Relaxed point defects in Ca3Se2As2Cd2 (R-3m)

Each is one defect in a periodic cell, named by the atoms that it adds and removes. Nearby atoms may have rearranged, and its site needn't be the most stable one. Unless it was free, the lattice is the bulk crystal's, which may come from another functional.

One Se vacancy (As14Ca21Cd14Se13), relaxed in r2SCAN:
62
Lattice="-2.1626 11.2372 0 10.813 -3.7457 0 -8.6504 9.9886 -13.9917" pbc="T T T"
Ca 2.163 6.243 -13.988
Ca -4.324 9.987 -13.989
Ca 0.001 9.99 -13.989
Ca -2.164 13.734 -13.989
Se -0.003 7.491 -12.315
Se -6.487 11.24 -12.315
Se -2.163 11.237 -12.31
Se -8.641 14.988 -12.329
Se -4.334 14.989 -12.329
Se 0.002 14.981 -12.315
Se -6.488 18.718 -12.329
Ca -6.488 8.739 -10.636
Ca -2.163 8.739 -10.638
Ca 2.164 8.74 -10.636
Ca -4.326 12.487 -10.638
Ca 0.002 12.486 -10.638
Ca -6.488 16.232 -10.641
Ca -2.164 16.233 -10.636
As -2.163 6.243 -8.907
As 2.163 6.243 -8.905
As -4.325 9.988 -8.909
As 0.001 9.989 -8.909
As -6.488 13.735 -8.907
As -2.163 13.735 -8.909
As 2.163 13.734 -8.907
Cd 2.162 3.744 -7.94
Cd -4.325 7.492 -7.943
Cd -0.001 7.493 -7.94
Cd 4.327 7.492 -7.94
Cd -2.163 11.237 -7.944
Cd 2.162 11.237 -7.943
Cd -4.325 14.982 -7.943
Cd 4.321 2.499 -6.034
Cd -2.159 6.245 -6.034
Cd 2.163 6.243 -6.035
Cd -4.332 9.991 -6.032
Cd 0.002 9.982 -6.032
Cd 4.325 9.984 -6.034
Cd -2.157 13.739 -6.032
As -2.161 3.747 -5.073
As 6.486 3.747 -5.073
As 2.164 3.754 -5.056
As 0.007 7.486 -5.056
As 4.317 7.488 -5.056
As -2.163 11.237 -5.08
As 2.163 11.235 -5.073
Ca 2.162 1.249 -3.344
Ca 6.488 1.249 -3.346
Ca -0.003 4.991 -3.34
Ca 4.33 4.993 -3.34
Ca -2.162 8.74 -3.344
Ca 2.161 8.745 -3.34
Ca 6.487 8.739 -3.344
Se 6.488 -1.249 -1.671
Se 0 2.498 -1.671
Se 4.325 2.497 -1.671
Se 8.65 2.497 -1.671
Se 6.487 6.242 -1.671
Se 0.001 9.988 -1.671
Ca 2.164 3.735 -0.001
Ca -0.01 7.496 -0.001
Ca 4.334 7.498 -0.001
